Relaxed structures: Fd-3m ZnRh2O4(111) on Pnma BaCO3(001)

2 cells of ZnRh2O4(111) on 2 of BaCO3(001), with [1-10] along [100]; the film is strained by +4.3% and +2.2% in the plane and −2.9% along its normal. The learned potential PET-MAD placed the film on the substrate, for up to three pairs of terminations. DFT then relaxed up to 6 Å on each side of the interface, with the rest of the substrate held and the rest of the film rigid, and the same atoms of each slab alone.

The interface (20 Ba, 20 C, 140 O, 40 Rh and 20 Zn atoms), relaxed in r2SCAN+rVV10:
240
Lattice="0 6.2714 0 -10.6455 0 0 0 0 60.48" pbc="T T F"
O -6.656 0.773 7.51
O -1.334 0.773 7.51
Ba -9.315 1.686 7.609
Ba -3.992 1.686 7.609
O -7.778 3.624 8.376
O -5.533 3.614 8.38
O -2.456 3.624 8.376
O -0.21 3.614 8.38
C -6.654 0.594 8.772
C -1.331 0.594 8.772
C -6.656 3.666 8.999
C -1.334 3.666 8.999
O -7.766 0.542 9.437
O -5.538 0.532 9.431
O -2.444 0.542 9.437
O -0.215 0.532 9.431
O -6.657 3.779 10.295
O -1.334 3.779 10.295
Ba -9.316 4.746 10.409
Ba -3.993 4.746 10.409
Ba -6.653 1.553 11.877
Ba -1.33 1.553 11.877
O -9.316 2.549 12.031
O -3.993 2.549 12.031
O -10.436 5.743 12.776
O -8.194 5.743 12.776
O -5.113 5.743 12.776
O -2.871 5.743 12.776
C -9.315 2.607 13.318
C -3.992 2.607 13.318
C -9.315 5.742 13.425
C -3.992 5.742 13.425
O -10.436 2.607 13.967
O -8.194 2.607 13.967
O -5.113 2.607 13.967
O -2.871 2.607 13.967
O -9.315 5.693 14.718
O -3.992 5.693 14.718
Ba -6.653 4.678 14.853
Ba -1.331 4.678 14.853
Ba -9.315 1.594 16.349
Ba -3.992 1.594 16.349
O -6.653 0.578 16.484
O -1.331 0.578 16.484
O -7.774 3.664 17.236
O -5.532 3.664 17.236
O -2.452 3.664 17.236
O -0.21 3.664 17.236
C -6.653 0.529 17.777
C -1.331 0.529 17.777
C -6.653 3.665 17.884
C -1.331 3.665 17.884
O -7.774 0.528 18.426
O -5.532 0.528 18.426
O -2.452 0.528 18.426
O -0.21 0.528 18.426
O -6.653 3.714 19.177
O -1.331 3.714 19.177
Ba -9.315 4.729 19.312
Ba -3.992 4.729 19.312
Ba -6.653 1.542 20.808
Ba -1.331 1.542 20.808
O -9.315 2.558 20.943
O -3.992 2.558 20.943
O -10.436 5.743 21.695
O -8.194 5.743 21.695
O -5.113 5.743 21.695
O -2.871 5.743 21.695
C -9.315 2.607 22.237
C -3.992 2.607 22.237
C -9.315 5.742 22.343
C -3.992 5.742 22.343
O -10.436 2.607 22.885
O -8.194 2.607 22.885
O -5.113 2.607 22.885
O -2.871 2.607 22.885
O -9.319 5.686 23.63
O -3.988 5.714 23.632
Ba -6.647 4.689 23.807
Ba -1.347 4.704 23.8
Ba -9.327 1.587 25.213
Ba -4.009 1.572 25.326
O -6.644 0.588 25.448
O -1.4 0.453 25.886
O -0.342 3.522 26.04
O -2.575 3.681 26.042
O -7.79 3.67 26.14
O -5.561 3.616 26.198
C -6.654 0.635 26.749
C -1.46 3.618 26.705
C -6.69 3.646 26.813
C -1.072 0.426 27.125
O -7.834 0.844 27.275
O -10.443 0.38 27.412
O -5.588 0.52 27.413
O -1.967 0.425 28.043
O -1.456 3.698 27.967
O -6.719 3.715 28.098
Ba -9.471 4.215 28.261
Ba -4.019 4.707 28.331
Rh -9.037 0.964 28.931
Zn -1.571 0.357 30.036
Zn -6.786 3.347 30.15
O -10.275 0.288 30.407
O -7.791 1.662 30.35
O -5.015 0.245 30.528
O -4.923 3.426 30.51
O -2.446 4.947 30.544
O -7.778 4.973 30.475
O -2.447 1.976 30.564
O -10.402 3.437 30.553
Rh -6.844 0.232 31.45
Rh -9.509 1.862 31.497
Rh -4.166 1.855 31.508
Rh -1.546 3.445 31.514
Rh -9.5 4.993 31.511
Rh -4.171 4.992 31.558
O -8.625 0.298 32.51
O -5.934 1.72 32.599
O -0.558 1.994 32.635
O -8.774 3.417 32.62
O -3.309 3.412 32.579
O -3.443 0.304 32.654
O -0.581 4.897 32.65
O -5.915 5.128 32.661
Zn -1.524 0.299 33.225
Zn -6.829 3.42 33.225
Rh -5.095 0.309 33.862
Rh -10.415 3.444 33.865
Zn -8.643 0.309 34.497
Zn -3.326 3.44 34.536
O -6.716 0.313 35.119
O -4.279 1.742 35.101
O -9.595 2.013 35.101
O -1.393 3.448 35.119
O -9.602 4.877 35.101
O -4.273 5.149 35.101
O -1.532 0.312 35.205
O -6.855 3.448 35.205
Rh -3.319 0.312 36.244
Rh -5.983 1.879 36.244
Rh -0.657 1.878 36.245
Rh -8.642 3.448 36.244
Rh -5.98 5.014 36.245
Rh -0.66 5.015 36.244
O -5.106 0.311 37.282
O -10.429 3.446 37.282
O -10.568 0.309 37.372
O -2.366 1.744 37.389
O -7.685 2.017 37.389
O -5.246 3.444 37.372
O -7.688 4.88 37.389
O -2.363 5.152 37.389
Zn -8.636 0.311 37.988
Zn -3.313 3.447 37.988
Rh -1.546 0.31 38.63
Rh -6.868 3.446 38.63
Zn -5.099 0.309 39.268
Zn -10.422 3.445 39.268
O -3.167 0.313 39.889
O -0.731 1.742 39.871
O -6.047 2.013 39.871
O -8.49 3.448 39.889
O -6.054 4.877 39.871
O -0.724 5.149 39.871
O -8.629 0.312 39.975
O -3.307 3.448 39.975
Rh -10.416 0.312 41.014
Rh -7.754 1.878 41.015
Rh -2.434 1.879 41.014
Rh -5.093 3.448 41.014
Rh -7.757 5.015 41.014
Rh -2.431 5.014 41.015
O -7.02 0.309 42.142
O -1.558 0.311 42.052
O -6.881 3.446 42.052
O -1.697 3.444 42.142
O -9.463 1.744 42.159
O -4.137 2.017 42.159
O -4.14 4.88 42.159
O -9.46 5.152 42.159
Zn -5.088 0.311 42.758
Zn -10.41 3.447 42.758
Rh -8.643 0.31 43.4
Rh -3.32 3.446 43.4
Zn -1.551 0.309 44.038
Zn -6.874 3.445 44.038
O -7.828 1.742 44.641
O -2.498 2.013 44.641
O -2.505 4.877 44.641
O -7.821 5.149 44.641
O -10.264 0.313 44.659
O -5.081 0.312 44.745
O -10.403 3.448 44.745
O -4.941 3.448 44.659
Rh -6.868 0.312 45.784
Rh -9.531 1.879 45.784
Rh -4.205 1.878 45.785
Rh -1.545 3.448 45.784
Rh -9.528 5.014 45.785
Rh -4.208 5.015 45.784
O -8.655 0.311 46.822
O -3.332 3.446 46.822
O -3.471 0.309 46.912
O -5.914 1.744 46.929
O -0.588 2.017 46.929
O -8.794 3.444 46.912
O -0.591 4.88 46.929
O -5.911 5.152 46.929
Zn -1.539 0.311 47.528
Zn -6.862 3.447 47.528
Rh -5.085 0.311 48.169
Rh -10.42 3.446 48.179
Zn -8.662 0.309 48.792
Zn -3.316 3.446 48.791
O -6.711 0.312 49.435
O -4.284 1.747 49.399
O -9.571 2.033 49.411
O -1.403 3.448 49.43
O -9.572 4.861 49.412
O -4.284 5.148 49.398
O -1.52 0.311 49.49
O -6.844 3.446 49.504
Rh -5.959 5.025 50.549
Rh -3.301 0.309 50.561
Rh -5.96 1.868 50.552
Rh -0.656 1.87 50.564
Rh -8.645 3.446 50.566
Rh -0.658 5.022 50.565
O -5.089 0.31 51.506
O -10.427 3.446 51.501
O -10.499 0.31 51.556
O -2.388 1.77 51.573
O -2.391 5.117 51.569
O -7.667 2.005 51.726
O -5.227 3.447 51.678
Zn -3.205 3.443 51.729
O -7.665 4.883 51.73
Zn -8.658 0.307 51.787
Rh -6.801 3.442 52.928

The strained slab of Fd-3m ZnRh2O4(111) alone (80 O, 40 Rh and 20 Zn atoms), relaxed in r2SCAN+rVV10:
140
Lattice="0 6.2714 0 -10.6455 0 0 0 0 38.4" pbc="T T F"
Rh -8.741 0.321 7.323
Zn -1.655 0.322 8.549
O -7.847 1.778 8.534
Zn -6.873 3.457 8.498
O -7.847 5.136 8.535
O -10.299 0.321 8.569
O -5.096 0.321 8.707
O -2.486 1.991 8.688
O -10.442 3.457 8.711
O -5.019 3.457 8.702
O -2.485 4.924 8.689
Rh -6.877 0.321 9.665
Rh -9.568 1.904 9.683
Rh -4.222 1.896 9.668
Rh -1.579 3.457 9.675
Rh -9.568 5.01 9.683
Rh -4.222 5.018 9.668
O -8.682 0.321 10.708
O -3.361 3.457 10.734
O -3.468 0.321 10.795
O -5.953 1.751 10.809
O -0.612 2.013 10.824
O -8.806 3.457 10.791
O -0.612 4.902 10.824
O -5.952 5.164 10.809
Zn -1.562 0.322 11.438
Zn -6.868 3.457 11.433
Rh -5.107 0.322 12.044
Rh -10.445 3.458 12.054
Zn -8.668 0.322 12.675
Zn -3.35 3.458 12.692
O -6.737 0.326 13.307
O -4.3 1.755 13.288
O -9.616 2.026 13.289
O -1.414 3.461 13.307
O -9.623 4.89 13.288
O -4.294 5.162 13.289
O -1.553 0.325 13.393
O -6.876 3.46 13.393
Rh -3.34 0.325 14.431
Rh -6.004 1.892 14.432
Rh -0.678 1.891 14.433
Rh -8.663 3.461 14.431
Rh -6.001 5.026 14.433
Rh -0.681 5.028 14.432
O -5.127 0.323 15.47
O -10.45 3.459 15.47
O -10.589 0.322 15.56
O -2.386 1.757 15.577
O -7.706 2.029 15.577
O -5.266 3.457 15.56
O -7.709 4.893 15.577
O -2.384 5.165 15.577
Zn -8.657 0.324 16.176
Zn -3.334 3.459 16.176
Rh -1.566 0.323 16.818
Rh -6.889 3.459 16.818
Zn -5.12 0.322 17.455
Zn -10.443 3.457 17.455
O -3.188 0.326 18.077
O -0.752 1.755 18.058
O -6.068 2.026 18.059
O -8.511 3.461 18.077
O -6.075 4.89 18.058
O -0.745 5.162 18.059
O -8.65 0.325 18.163
O -3.327 3.46 18.163
Rh -10.437 0.325 19.201
Rh -7.775 1.891 19.203
Rh -2.455 1.892 19.202
Rh -5.114 3.461 19.201
Rh -7.778 5.028 19.202
Rh -2.452 5.026 19.203
O -1.579 0.323 20.24
O -6.902 3.459 20.24
O -7.041 0.322 20.33
O -9.483 1.757 20.347
O -4.158 2.029 20.347
O -1.718 3.457 20.33
O -4.161 4.893 20.347
O -9.481 5.165 20.347
Zn -5.108 0.324 20.946
Zn -10.431 3.459 20.946
Rh -8.663 0.323 21.588
Rh -3.341 3.459 21.588
Zn -1.572 0.322 22.225
Zn -6.895 3.457 22.225
O -10.285 0.326 22.847
O -7.849 1.755 22.828
O -2.519 2.026 22.829
O -4.962 3.461 22.847
O -2.526 4.89 22.828
O -7.842 5.162 22.829
O -5.102 0.325 22.933
O -10.424 3.46 22.933
Rh -6.888 0.325 23.971
Rh -9.552 1.892 23.972
Rh -4.226 1.891 23.973
Rh -1.566 3.461 23.971
Rh -9.549 5.026 23.973
Rh -4.229 5.028 23.972
O -8.676 0.323 25.01
O -3.353 3.459 25.01
O -3.492 0.322 25.1
O -5.935 1.757 25.117
O -0.609 2.029 25.117
O -8.815 3.457 25.1
O -0.612 4.893 25.117
O -5.932 5.165 25.117
Zn -1.56 0.324 25.716
Zn -6.883 3.459 25.716
Rh -5.106 0.324 26.357
Rh -10.441 3.459 26.366
Zn -8.683 0.322 26.98
Zn -3.337 3.458 26.979
O -6.732 0.325 27.623
O -4.305 1.76 27.586
O -9.592 2.045 27.599
O -1.423 3.46 27.617
O -9.592 4.874 27.6
O -4.305 5.16 27.585
O -1.541 0.324 27.677
O -6.865 3.459 27.692
Rh -3.322 0.322 28.749
Rh -5.981 1.881 28.739
Rh -5.98 5.038 28.737
Rh -0.677 1.882 28.751
Rh -8.665 3.458 28.753
Rh -0.679 5.035 28.752
O -10.52 0.323 29.743
O -5.109 0.323 29.694
O -10.448 3.458 29.689
O -2.409 1.782 29.761
O -2.412 5.13 29.756
O -7.688 2.018 29.914
O -5.247 3.46 29.866
Zn -3.226 3.456 29.917
O -7.686 4.896 29.918
Zn -8.679 0.32 29.974
Rh -6.822 3.455 31.115
